Relaxed crystal structures

VPd5Te (P4/mmm), relaxed in r2SCAN:
{"group": "P4/mmm", "cell": {"a": 3.972, "c": 7.493}, "sites": [["V", "1a", 0, 0, 0], ["Pd", "1c", 0.5, 0.5, 0], ["Pd", "4i", 0, 0.5, 0.2524], ["Te", "1d", 0.5, 0.5, 0.5]]}

MoPd5Te (P4/mmm), relaxed in r2SCAN:
{"group": "P4/mmm", "cell": {"a": 3.931, "c": 7.839}, "sites": [["Mo", "1a", 0, 0, 0], ["Pd", "1c", 0.5, 0.5, 0], ["Pd", "4i", 0, 0.5, 0.2463], ["Te", "1d", 0.5, 0.5, 0.5]]}

NiPd7Te (Amm2), relaxed in r2SCAN:
{"group": "Amm2", "cell": {"a": 3.985, "b": 3.938, "c": 18.482}, "sites": [["Te", "2a", 0, 0, 0], ["Pd", "2a", 0, 0, 0.5957], ["Pd", "2b", 0.5, 0, 0.0986], ["Pd", "2a", 0, 0, 0.1972], ["Ni", "2b", 0.5, 0, 0.7003], ["Pd", "2a", 0, 0, 0.7989], ["Pd", "2b", 0.5, 0, 0.294], ["Pd", "2a", 0, 0, 0.4044], ["Pd", "2b", 0.5, 0, 0.904]]}

Ni2Pd6Te (Cmmm), relaxed in PBEsol:
{"group": "Cmmm", "cell": {"a": 3.857, "b": 18.58, "c": 3.814}, "sites": [["Te", "2a", 0, 0, 0], ["Pd", "4i", 0, 0.4008, 0], ["Pd", "4j", 0, 0.1003, 0.5], ["Pd", "4i", 0, 0.202, 0], ["Ni", "4j", 0, 0.295, 0.5]]}

Ni3Pd6Te (C2/m), relaxed in r2SCAN:
{"group": "C2/m", "cell": {"a": 8.648, "b": 3.983, "c": 8.396, "beta": 92.18}, "sites": [["Te", "2a", 0, 0, 0], ["Pd", "4i", 0.3107, 0, 0.1115], ["Pd", "4i", 0.6225, 0, 0.2317], ["Pd", "4i", 0.9233, 0, 0.33], ["Ni", "4i", 0.2227, 0, 0.4157], ["Ni", "2d", 0, 0.5, 0.5]]}

Ni3Pd5Te (Amm2), relaxed in r2SCAN:
{"group": "Amm2", "cell": {"a": 3.888, "b": 3.892, "c": 18.023}, "sites": [["Te", "2a", 0, 0, 0], ["Pd", "2a", 0, 0, 0.6066], ["Pd", "2b", 0.5, 0, 0.1062], ["Ni", "2a", 0, 0, 0.2035], ["Ni", "2b", 0.5, 0, 0.7043], ["Pd", "2a", 0, 0, 0.7908], ["Ni", "2b", 0.5, 0, 0.2872], ["Pd", "2a", 0, 0, 0.3971], ["Pd", "2b", 0.5, 0, 0.8966]]}
